Relaxed structures from a DFT study of interstitial F at the Σ5 (210)[001] symmetric tilt grain boundary in fluorite NiSi2

They can include metastable forms and reference structures, such as a clean host or a free molecule. Learned potentials proposed many of the starting structures, and made any amorphous part.

A slab (FNi84Si168), relaxed in r2SCAN with the first 42 atoms held:
253
Lattice="10.7722 0 0 5.3861 12.0437 0 0 0 38.74" pbc="T T F"
Si 4.012 5.509 17.195
Si 6.872 5.541 17.186
Si 9.374 5.605 17.165
Si 12.158 5.59 17.237
Si 12.091 11.531 17.195
Si 6.681 11.626 17.165
Si 9.465 11.612 17.237
Si 14.951 11.562 17.186
Ni 5.518 3.776 17.561
Ni 10.69 3.77 17.592
Ni 7.997 9.792 17.592
Ni 13.597 9.798 17.561
Si 9.658 1.778 18.172
Si 6.965 7.8 18.172
Si 6.601 1.78 18.279
Si 3.908 7.803 18.279
Si 2.777 2.06 18.673
Si 10.856 8.082 18.673
Si 12.164 4.05 19.293
Si 4.039 4.059 19.288
Ni 2.717 5.968 19.281
Si 9.471 10.072 19.293
Si 12.118 10.081 19.288
Ni 10.796 11.989 19.281
Si 9.286 4.133 19.361
Si 6.593 10.155 19.361
Si 6.804 3.947 19.474
Si 14.883 9.969 19.474
Ni 10.624 0.05 19.753
Ni 7.931 6.073 19.753
Si 1.223 1.742 20.458
Si 4.324 1.721 20.476
Ni 6.716 1.801 20.549
Si 9.167 1.834 20.487
Si 12.403 7.743 20.476
Ni 4.023 7.823 20.549
Si 9.302 7.764 20.458
Si 6.474 7.856 20.487
Ni 10.736 3.636 21.116
Ni 8.043 9.658 21.116
Ni 5.267 3.76 21.173
Ni 13.346 9.782 21.173
Si 9.518 1.736 6.508
Si 6.822 7.756 6.507
Si 1.123 2.013 6.762
Si 9.197 8.039 6.765
Ni 8.138 5.951 7.137
Ni 5.446 11.972 7.136
Si 9.697 4.134 7.478
Si 6.624 4.193 7.548
Si 7.007 10.154 7.477
Si 14.702 10.215 7.548
Si 4.1 4.175 7.63
Si 12.178 10.197 7.63
Ni 12.172 4.106 7.698
Ni 9.483 10.131 7.699
Ni 8.037 2.368 8.143
Ni 5.342 8.39 8.142
Ni 2.887 2.251 8.202
Ni 10.965 8.272 8.203
Si 4.14 0.367 8.55
Si 12.219 6.388 8.549
Si 6.697 0.509 8.59
Si 4.003 6.53 8.589
Si 1.442 0.538 8.798
Si 9.409 0.554 8.764
Si 6.715 6.577 8.765
Si 9.521 6.56 8.798
Ni 5.394 4.837 9.513
Ni 10.762 4.779 9.516
Ni 8.069 10.801 9.515
Ni 13.472 10.859 9.513
Si 1.409 3.004 9.841
Si 9.489 9.026 9.842
Si 6.738 3.004 9.899
Si 9.412 2.982 9.894
Si 4.044 9.026 9.899
Si 6.718 9.003 9.894
Si 4.094 2.989 9.951
Si 12.173 9.01 9.951
Ni 5.423 1.166 10.507
Ni 13.502 7.188 10.507
Ni 10.792 1.208 10.558
Ni 8.099 7.23 10.558
Si 4.044 5.432 11.184
Si 6.761 5.44 11.184
Si 9.428 5.425 11.175
Si 12.161 5.427 11.154
Si 6.735 11.446 11.174
Si 9.467 11.449 11.154
Si 12.123 11.454 11.185
Si 14.84 11.462 11.184
Ni 8.085 3.61 11.747
Ni 5.392 9.632 11.747
Ni 2.723 3.619 11.784
Ni 10.803 9.641 11.785
Si 1.362 1.838 12.321
Si 4.072 1.801 12.291
Si 6.748 1.799 12.296
Si 9.443 1.825 12.322
Si 4.055 7.82 12.296
Si 6.75 7.847 12.322
Si 12.151 7.822 12.291
Si 9.441 7.86 12.322
Ni 2.72 0.04 12.957
Ni 8.093 0.034 12.977
Ni 5.399 6.056 12.978
Ni 10.799 6.062 12.957
Si 6.737 4.247 13.523
Si 9.454 4.259 13.517
Si 6.761 10.281 13.517
Si 14.816 10.269 13.523
Si 4.057 4.246 13.581
Si 12.137 4.254 13.565
Si 9.444 10.276 13.565
Si 12.137 10.268 13.581
Ni 5.41 2.417 14.076
Ni 10.777 2.45 14.102
Ni 13.489 8.439 14.076
Ni 8.084 8.472 14.102
Si 1.379 0.69 14.747
Si 9.43 0.665 14.745
Si 6.737 6.687 14.745
Si 9.458 6.712 14.747
Si 6.757 0.646 14.755
Si 4.039 0.671 14.777
Si 4.064 6.667 14.756
Si 12.119 6.693 14.777
Ni 8.098 4.903 15.271
Ni 5.404 10.925 15.271
Ni 2.702 4.896 15.369
Ni 10.782 10.919 15.369
Si 4.08 3.053 15.94
Si 6.773 3.055 15.857
Si 9.422 3.097 15.859
Si 4.08 9.077 15.857
Si 6.729 9.119 15.859
Si 12.159 9.075 15.94
Si 12.105 3.087 15.955
Si 9.412 9.109 15.955
Ni 2.688 1.305 16.555
Ni 8.096 1.273 16.565
Ni 5.403 7.295 16.565
Ni 10.767 7.327 16.555
Si 12.157 5.449 21.505
Si 4.002 5.649 21.484
Si 9.464 11.47 21.509
Si 12.081 11.669 21.488
Si 9.384 5.471 21.586
Si 6.69 11.493 21.585
Si 6.713 5.463 21.666
Si 14.791 11.485 21.666
Ni 2.716 1.215 22.196
Ni 10.795 7.237 22.195
Ni 8.157 1.228 22.425
Ni 5.466 7.25 22.425
Si 1.356 3.011 22.842
Si 6.722 3.005 22.782
Si 9.436 9.033 22.844
Si 14.801 9.026 22.782
Si 4.016 3.031 22.877
Si 9.464 3.026 22.934
Si 6.772 9.047 22.936
Si 12.096 9.054 22.877
Ni 8.106 4.831 23.442
Ni 2.674 4.87 23.357
Ni 5.411 10.852 23.442
Ni 10.753 10.889 23.366
Si 1.39 0.595 24.017
Si 4.038 0.619 24.006
Si 9.469 6.617 24.016
Si 12.116 6.641 24.006
Si 6.74 0.59 24.082
Si 9.473 0.59 24.11
Si 4.046 6.612 24.079
Si 6.781 6.613 24.111
Ni 5.387 2.394 24.645
Ni 13.467 8.415 24.643
Ni 10.851 2.388 24.69
Ni 8.16 8.409 24.693
Si 4.051 4.217 25.189
Si 6.742 4.18 25.233
Si 9.458 4.189 25.245
Si 12.16 4.221 25.213
Si 6.769 10.211 25.24
Si 9.47 10.239 25.223
Si 12.13 10.234 25.197
Si 14.82 10.2 25.233
Ni 10.802 6.003 25.79
Ni 8.111 12.023 25.79
Ni 5.397 5.978 25.872
Ni 13.475 11.999 25.874
Si 4.072 1.766 26.447
Si 12.152 7.789 26.445
Si 1.397 1.758 26.466
Si 6.737 1.775 26.458
Si 9.445 1.758 26.453
Si 4.044 7.796 26.457
Si 6.756 7.774 26.456
Si 9.475 7.778 26.472
Ni 8.094 3.548 27.014
Ni 2.749 3.584 26.987
Ni 5.406 9.567 27.009
Ni 10.828 9.598 27.006
Si 9.427 5.376 27.591
Si 12.161 5.382 27.581
Si 6.732 11.401 27.586
Si 9.469 11.406 27.582
Si 6.752 5.34 27.682
Si 4.073 5.361 27.679
Si 12.147 11.387 27.684
Si 14.83 11.357 27.68
Ni 10.789 1.117 28.189
Ni 5.402 1.159 28.225
Ni 8.099 7.138 28.199
Ni 13.49 7.177 28.22
Si 1.35 2.929 28.79
Si 9.416 8.957 28.806
Si 9.445 2.899 28.865
Si 4.066 2.959 28.865
Si 6.757 8.928 28.855
Si 12.129 8.96 28.889
Si 6.78 2.966 28.977
Si 4.076 8.99 28.956
Ni 10.792 4.731 29.221
Ni 8.09 10.768 29.223
Ni 5.408 4.747 29.418
Ni 13.48 10.765 29.415
Si 3.982 0.457 30.017
Si 6.822 0.558 30.008
Si 12.05 6.507 29.986
Si 4.133 6.56 30.024
Si 9.503 0.49 30.095
Si 6.807 6.516 30.113
Si 1.258 0.396 30.21
Si 9.32 6.388 30.223
Ni 2.632 2.25 30.514
Ni 10.655 8.265 30.546
Ni 8.197 2.307 30.648
Ni 5.495 8.351 30.628
Si 4.012 4.083 31.233
Si 9.611 4.082 31.188
Si 12.063 4.099 31.164
Si 6.898 10.124 31.177
Si 9.348 10.129 31.178
Si 12.152 10.027 31.251
Ni 2.681 5.926 31.616
Ni 10.804 11.881 31.61
Si 3.81 7.923 32.064
Si 6.693 1.632 32.225
Si 4.286 1.887 32.195
Si 12.21 7.779 32.247
F 3.597 1.702 33.629

A slab (FNi84Si168), relaxed in r2SCAN with the first 42 atoms held:
253
Lattice="10.7722 0 0 5.3861 12.0437 0 0 0 38.74" pbc="T T F"
Si 4.012 5.509 17.195
Si 6.872 5.541 17.186
Si 9.374 5.605 17.165
Si 12.158 5.59 17.237
Si 12.091 11.531 17.195
Si 6.681 11.626 17.165
Si 9.465 11.612 17.237
Si 14.951 11.562 17.186
Ni 5.518 3.776 17.561
Ni 10.69 3.77 17.592
Ni 7.997 9.792 17.592
Ni 13.597 9.798 17.561
Si 9.658 1.778 18.172
Si 6.965 7.8 18.172
Si 6.601 1.78 18.279
Si 3.908 7.803 18.279
Si 2.777 2.06 18.673
Si 10.856 8.082 18.673
Si 12.164 4.05 19.293
Si 4.039 4.059 19.288
Ni 2.717 5.968 19.281
Si 9.471 10.072 19.293
Si 12.118 10.081 19.288
Ni 10.796 11.989 19.281
Si 9.286 4.133 19.361
Si 6.593 10.155 19.361
Si 6.804 3.947 19.474
Si 14.883 9.969 19.474
Ni 10.624 0.05 19.753
Ni 7.931 6.073 19.753
Si 1.223 1.742 20.458
Si 4.324 1.721 20.476
Ni 6.716 1.801 20.549
Si 9.167 1.834 20.487
Si 12.403 7.743 20.476
Ni 4.023 7.823 20.549
Si 9.302 7.764 20.458
Si 6.474 7.856 20.487
Ni 10.736 3.636 21.116
Ni 8.043 9.658 21.116
Ni 5.267 3.76 21.173
Ni 13.346 9.782 21.173
F 1.853 1.774 5.196
Si 9.559 1.733 6.497
Si 6.797 7.751 6.496
Si 1.213 1.99 6.652
Si 9.167 8.074 6.783
Ni 8.127 5.974 7.137
Ni 5.439 11.938 7.148
Si 6.632 4.197 7.536
Si 9.667 4.159 7.484
Si 7.028 10.141 7.475
Si 14.675 10.209 7.547
Si 4.089 4.141 7.638
Si 12.153 10.211 7.643
Ni 12.133 4.064 7.686
Ni 9.528 10.156 7.705
Ni 8.08 2.381 8.133
Ni 5.327 8.387 8.138
Ni 2.872 2.255 8.25
Ni 10.963 8.264 8.206
Si 12.216 6.376 8.548
Si 4.145 0.38 8.553
Si 6.719 0.535 8.606
Si 3.993 6.523 8.581
Si 1.46 0.526 8.765
Si 9.409 0.557 8.758
Si 6.704 6.582 8.765
Si 9.52 6.56 8.796
Ni 5.393 4.834 9.505
Ni 10.763 4.784 9.52
Ni 8.079 10.793 9.514
Ni 13.466 10.864 9.515
Si 9.496 9.024 9.85
Si 1.402 3.006 9.861
Si 6.75 3.001 9.882
Si 9.42 2.988 9.907
Si 4.04 9.03 9.896
Si 6.715 9.003 9.886
Si 4.097 2.998 9.98
Si 12.172 9.01 9.953
Ni 5.428 1.172 10.509
Ni 10.8 1.201 10.543
Ni 13.504 7.188 10.506
Ni 8.097 7.229 10.554
Si 4.045 5.43 11.181
Si 6.761 5.441 11.182
Si 9.425 5.426 11.176
Si 12.161 5.43 11.157
Si 6.744 11.444 11.169
Si 9.47 11.451 11.154
Si 12.122 11.457 11.188
Si 14.844 11.463 11.179
Ni 8.081 3.611 11.748
Ni 5.393 9.633 11.743
Ni 2.721 3.628 11.802
Ni 10.804 9.642 11.788
Si 1.364 1.837 12.316
Si 4.074 1.804 12.294
Si 6.747 1.802 12.302
Si 9.445 1.824 12.316
Si 4.057 7.822 12.295
Si 6.749 7.848 12.32
Si 12.153 7.823 12.292
Si 9.439 7.861 12.32
Ni 2.723 0.042 12.958
Ni 8.096 0.036 12.974
Ni 5.4 6.055 12.974
Ni 10.796 6.065 12.957
Si 6.737 4.246 13.523
Si 9.452 4.262 13.518
Si 6.762 10.284 13.514
Si 14.819 10.27 13.52
Si 4.058 4.249 13.59
Si 12.134 4.259 13.573
Si 9.444 10.277 13.566
Si 12.139 10.269 13.581
Ni 5.408 2.418 14.082
Ni 10.776 2.451 14.097
Ni 13.491 8.44 14.076
Ni 8.083 8.474 14.101
Si 1.379 0.691 14.745
Si 9.43 0.665 14.743
Si 6.737 6.688 14.743
Si 9.457 6.714 14.748
Si 6.759 0.646 14.754
Si 4.038 0.671 14.78
Si 4.065 6.667 14.754
Si 12.118 6.695 14.777
Ni 8.097 4.905 15.273
Ni 5.405 10.926 15.269
Ni 2.701 4.901 15.375
Ni 10.783 10.919 15.369
Si 4.078 3.054 15.942
Si 6.773 3.056 15.857
Si 9.422 3.098 15.858
Si 4.081 9.078 15.856
Si 6.729 9.121 15.858
Si 12.16 9.075 15.94
Si 12.105 3.088 15.953
Si 9.412 9.11 15.954
Ni 2.686 1.305 16.555
Ni 8.097 1.273 16.564
Ni 5.403 7.295 16.564
Ni 10.767 7.327 16.555
Si 12.157 5.449 21.507
Si 4.002 5.647 21.487
Si 9.464 11.47 21.507
Si 12.081 11.669 21.487
Si 9.383 5.471 21.585
Si 6.69 11.493 21.585
Si 6.712 5.463 21.666
Si 14.791 11.486 21.666
Ni 2.716 1.215 22.196
Ni 10.795 7.237 22.196
Ni 8.157 1.229 22.425
Ni 5.464 7.25 22.425
Si 1.355 3.011 22.842
Si 6.722 3.005 22.783
Si 9.434 9.033 22.842
Si 14.801 9.026 22.782
Si 4.016 3.032 22.876
Si 9.463 3.027 22.934
Si 6.77 9.048 22.934
Si 12.095 9.054 22.876
Ni 8.104 4.832 23.442
Ni 2.672 4.867 23.363
Ni 5.411 10.854 23.442
Ni 10.751 10.889 23.364
Si 1.389 0.596 24.016
Si 4.038 0.62 24.006
Si 9.468 6.618 24.016
Si 12.117 6.641 24.006
Si 6.736 0.591 24.078
Si 9.473 0.591 24.109
Si 4.043 6.612 24.078
Si 6.78 6.613 24.11
Ni 5.386 2.394 24.643
Ni 13.466 8.416 24.643
Ni 10.85 2.388 24.69
Ni 8.157 8.411 24.691
Si 4.048 4.213 25.195
Si 6.739 4.181 25.232
Si 9.46 4.191 25.241
Si 12.16 4.219 25.22
Si 6.767 10.213 25.241
Si 9.467 10.241 25.22
Si 12.127 10.235 25.195
Si 14.818 10.203 25.232
Ni 10.803 6.004 25.79
Ni 8.11 12.026 25.789
Ni 5.392 5.978 25.869
Ni 13.471 12 25.869
Si 4.072 1.769 26.445
Si 12.151 7.791 26.445
Si 1.394 1.757 26.468
Si 6.736 1.776 26.458
Si 9.443 1.756 26.451
Si 4.043 7.798 26.458
Si 6.75 7.778 26.452
Si 9.474 7.779 26.468
Ni 2.746 3.577 27.003
Ni 8.096 3.55 27.009
Ni 5.402 9.572 27.009
Ni 10.825 9.598 27.003
Si 9.423 5.381 27.587
Si 12.162 5.386 27.581
Si 6.73 11.403 27.587
Si 9.469 11.408 27.581
Si 6.748 5.339 27.677
Si 4.068 5.362 27.678
Si 12.148 11.384 27.678
Si 14.827 11.361 27.677
Ni 10.784 1.12 28.191
Ni 5.408 1.159 28.22
Ni 8.091 7.142 28.191
Ni 13.488 7.181 28.22
Si 1.337 2.936 28.802
Si 9.416 8.958 28.802
Si 4.051 2.943 28.889
Si 9.451 2.912 28.852
Si 6.758 8.934 28.852
Si 12.13 8.965 28.889
Si 6.77 2.967 28.96
Si 4.077 8.989 28.96
Ni 10.787 4.751 29.221
Ni 8.094 10.773 29.221
Ni 5.402 4.742 29.411
Ni 13.481 10.764 29.411
Si 3.985 0.49 29.996
Si 6.825 0.529 30.021
Si 12.063 6.511 29.995
Si 4.132 6.551 30.021
Si 9.498 0.49 30.105
Si 6.805 6.512 30.105
Si 1.238 0.382 30.211
Si 9.317 6.404 30.212
Ni 2.581 2.252 30.549
Ni 10.66 8.274 30.549
Ni 8.193 2.323 30.626
Ni 5.5 8.344 30.626
Si 9.596 4.099 31.179
Si 12.042 4.114 31.161
Si 6.903 10.121 31.179
Si 9.349 10.136 31.161
Si 4.047 4.039 31.253
Si 12.127 10.061 31.253
Ni 2.7 5.903 31.625
Ni 10.779 11.924 31.626
Si 6.528 1.871 32.074
Si 3.835 7.893 32.074
Si 4.155 1.774 32.237
Si 12.234 7.796 32.236

A slab (FNi84Si168), relaxed in r2SCAN with the first 42 atoms held:
253
Lattice="10.7722 0 0 5.3861 12.0437 0 0 0 38.74" pbc="T T F"
Si 4.012 5.509 17.195
Si 6.872 5.541 17.186
Si 9.374 5.605 17.165
Si 12.158 5.59 17.237
Si 12.091 11.531 17.195
Si 6.681 11.626 17.165
Si 9.465 11.612 17.237
Si 14.951 11.562 17.186
Ni 5.518 3.776 17.561
Ni 10.69 3.77 17.592
Ni 7.997 9.792 17.592
Ni 13.597 9.798 17.561
Si 9.658 1.778 18.172
Si 6.965 7.8 18.172
Si 6.601 1.78 18.279
Si 3.908 7.803 18.279
Si 2.777 2.06 18.673
Si 10.856 8.082 18.673
Si 12.164 4.05 19.293
Si 4.039 4.059 19.288
Ni 2.717 5.968 19.281
Si 9.471 10.072 19.293
Si 12.118 10.081 19.288
Ni 10.796 11.989 19.281
Si 9.286 4.133 19.361
Si 6.593 10.155 19.361
Si 6.804 3.947 19.474
Si 14.883 9.969 19.474
Ni 10.624 0.05 19.753
Ni 7.931 6.073 19.753
Si 1.223 1.742 20.458
Si 4.324 1.721 20.476
Ni 6.716 1.801 20.549
Si 9.167 1.834 20.487
Si 12.403 7.743 20.476
Ni 4.023 7.823 20.549
Si 9.302 7.764 20.458
Si 6.474 7.856 20.487
Ni 10.736 3.636 21.116
Ni 8.043 9.658 21.116
Ni 5.267 3.76 21.173
Ni 13.346 9.782 21.173
F 10.176 7.439 5.033
Si 9.408 1.751 6.485
Si 9.552 7.632 6.492
Si 7.194 7.975 6.678
Si 1.008 2.132 6.787
Ni 10.767 0.035 7.127
Ni 8.19 5.87 7.154
Si 9.736 4.09 7.454
Ni 8.877 9.54 7.472
Si 14.766 10.233 7.55
Si 6.744 10.268 7.516
Si 6.579 4.193 7.571
Si 12.29 10.13 7.575
Si 4.061 4.226 7.652
Ni 12.221 4.191 7.702
Ni 2.845 2.308 8.205
Ni 7.956 2.345 8.154
Ni 10.94 8.31 8.177
Ni 5.396 8.407 8.16
Si 6.634 0.44 8.504
Si 4.127 0.492 8.642
Si 12.203 6.429 8.553
Si 4.024 6.569 8.616
Si 1.432 0.584 8.771
Si 9.361 0.582 8.777
Si 6.738 6.566 8.758
Si 9.523 6.571 8.813
Ni 8.1 10.84 9.428
Ni 10.751 4.78 9.51
Ni 5.374 4.851 9.531
Ni 13.492 10.84 9.509
Si 9.45 9.021 9.775
Si 1.405 3.027 9.866
Si 6.718 3.025 9.915
Si 9.385 2.98 9.88
Si 4.056 9.009 9.905
Si 6.753 9.027 9.921
Si 12.152 9.023 9.941
Si 4.092 2.977 9.953
Ni 5.44 1.18 10.54
Ni 10.791 1.215 10.549
Ni 13.479 7.197 10.504
Ni 8.101 7.231 10.579
Si 6.747 11.444 11.136
Si 9.464 11.454 11.125
Si 4.031 5.449 11.195
Si 6.757 5.447 11.189
Si 9.432 5.428 11.185
Si 12.151 5.426 11.156
Si 12.127 11.447 11.172
Si 14.844 11.465 11.181
Ni 5.397 9.636 11.749
Ni 2.729 3.618 11.789
Ni 8.089 3.618 11.752
Ni 10.778 9.649 11.768
Si 1.357 1.84 12.317
Si 4.075 1.805 12.31
Si 6.758 1.804 12.31
Si 9.441 1.827 12.317
Si 4.048 7.827 12.293
Si 6.748 7.85 12.335
Si 12.136 7.835 12.285
Si 9.446 7.862 12.326
Ni 2.713 0.039 12.935
Ni 8.093 0.03 12.975
Ni 5.394 6.063 12.982
Ni 10.806 6.063 12.967
Si 6.736 4.252 13.524
Si 9.456 4.265 13.521
Si 6.761 10.284 13.515
Si 14.821 10.271 13.522
Si 4.058 4.246 13.586
Si 12.138 4.253 13.569
Si 9.437 10.279 13.559
Si 12.129 10.27 13.569
Ni 5.414 2.422 14.089
Ni 10.773 2.45 14.1
Ni 13.482 8.446 14.071
Ni 8.086 8.474 14.108
Si 1.378 0.688 14.74
Si 9.429 0.662 14.743
Si 6.735 6.69 14.747
Si 9.46 6.713 14.749
Si 6.759 0.646 14.756
Si 4.037 0.671 14.767
Si 4.058 6.672 14.757
Si 12.12 6.696 14.783
Ni 8.097 4.906 15.272
Ni 5.407 10.926 15.274
Ni 2.702 4.896 15.373
Ni 10.78 10.921 15.364
Si 4.08 3.054 15.944
Si 6.776 3.056 15.861
Si 9.421 3.099 15.858
Si 4.077 9.079 15.853
Si 6.729 9.12 15.861
Si 12.157 9.078 15.938
Si 12.103 3.087 15.954
Si 9.414 9.112 15.956
Ni 2.688 1.304 16.549
Ni 8.098 1.272 16.566
Ni 5.4 7.297 16.566
Ni 10.767 7.328 16.557
Si 12.157 5.449 21.507
Si 4.002 5.647 21.487
Si 9.464 11.47 21.507
Si 12.081 11.669 21.487
Si 9.383 5.471 21.585
Si 6.691 11.493 21.585
Si 6.712 5.464 21.666
Si 14.791 11.485 21.666
Ni 2.716 1.215 22.196
Ni 10.795 7.237 22.196
Ni 8.157 1.229 22.425
Ni 5.464 7.251 22.425
Si 1.355 3.011 22.843
Si 6.722 3.005 22.782
Si 9.434 9.033 22.842
Si 14.801 9.027 22.783
Si 4.015 3.033 22.876
Si 9.463 3.027 22.934
Si 6.77 9.049 22.934
Si 12.095 9.055 22.876
Ni 8.104 4.832 23.442
Ni 2.672 4.867 23.364
Ni 5.411 10.854 23.442
Ni 10.751 10.889 23.364
Si 1.388 0.596 24.016
Si 4.038 0.62 24.006
Si 9.468 6.618 24.016
Si 12.117 6.642 24.006
Si 6.736 0.591 24.078
Si 9.473 0.592 24.11
Si 4.043 6.613 24.078
Si 6.78 6.613 24.109
Ni 5.386 2.395 24.643
Ni 13.466 8.417 24.643
Ni 10.85 2.389 24.691
Ni 8.157 8.411 24.691
Si 4.048 4.213 25.195
Si 6.739 4.181 25.232
Si 9.46 4.191 25.241
Si 12.16 4.219 25.221
Si 6.767 10.213 25.241
Si 9.467 10.241 25.221
Si 12.127 10.235 25.195
Si 14.818 10.203 25.232
Ni 10.803 6.004 25.79
Ni 8.11 12.026 25.789
Ni 5.392 5.979 25.869
Ni 13.471 12.001 25.869
Si 4.072 1.769 26.445
Si 12.151 7.791 26.445
Si 1.394 1.757 26.468
Si 6.736 1.777 26.458
Si 9.443 1.756 26.452
Si 4.043 7.798 26.458
Si 6.75 7.778 26.452
Si 9.473 7.779 26.468
Ni 2.746 3.577 27.003
Ni 8.095 3.551 27.009
Ni 5.402 9.573 27.009
Ni 10.825 9.599 27.003
Si 9.423 5.381 27.587
Si 12.162 5.386 27.581
Si 6.73 11.403 27.587
Si 9.469 11.408 27.581
Si 6.748 5.34 27.678
Si 4.068 5.363 27.678
Si 12.148 11.385 27.678
Si 14.827 11.361 27.677
Ni 10.784 1.121 28.191
Ni 5.409 1.159 28.22
Ni 8.091 7.142 28.191
Ni 13.488 7.181 28.22
Si 1.337 2.936 28.802
Si 9.416 8.958 28.802
Si 4.051 2.944 28.889
Si 9.451 2.913 28.853
Si 6.758 8.935 28.853
Si 12.13 8.966 28.889
Si 6.77 2.967 28.96
Si 4.077 8.989 28.96
Ni 10.787 4.752 29.221
Ni 8.094 10.774 29.221
Ni 5.402 4.742 29.411
Ni 13.481 10.764 29.411
Si 3.984 0.49 29.995
Si 6.825 0.529 30.021
Si 12.063 6.512 29.996
Si 4.132 6.551 30.021
Si 9.498 0.491 30.105
Si 6.805 6.513 30.105
Si 1.238 0.383 30.212
Si 9.317 6.404 30.212
Ni 2.581 2.253 30.549
Ni 10.66 8.275 30.549
Ni 8.192 2.323 30.627
Ni 5.499 8.345 30.626
Si 9.596 4.1 31.179
Si 12.042 4.114 31.161
Si 6.903 10.122 31.179
Si 9.349 10.136 31.161
Si 4.047 4.04 31.254
Si 12.126 10.062 31.254
Ni 2.7 5.903 31.626
Ni 10.779 11.925 31.626
Si 6.528 1.871 32.075
Si 3.835 7.893 32.075
Si 4.155 1.775 32.237
Si 12.234 7.796 32.237
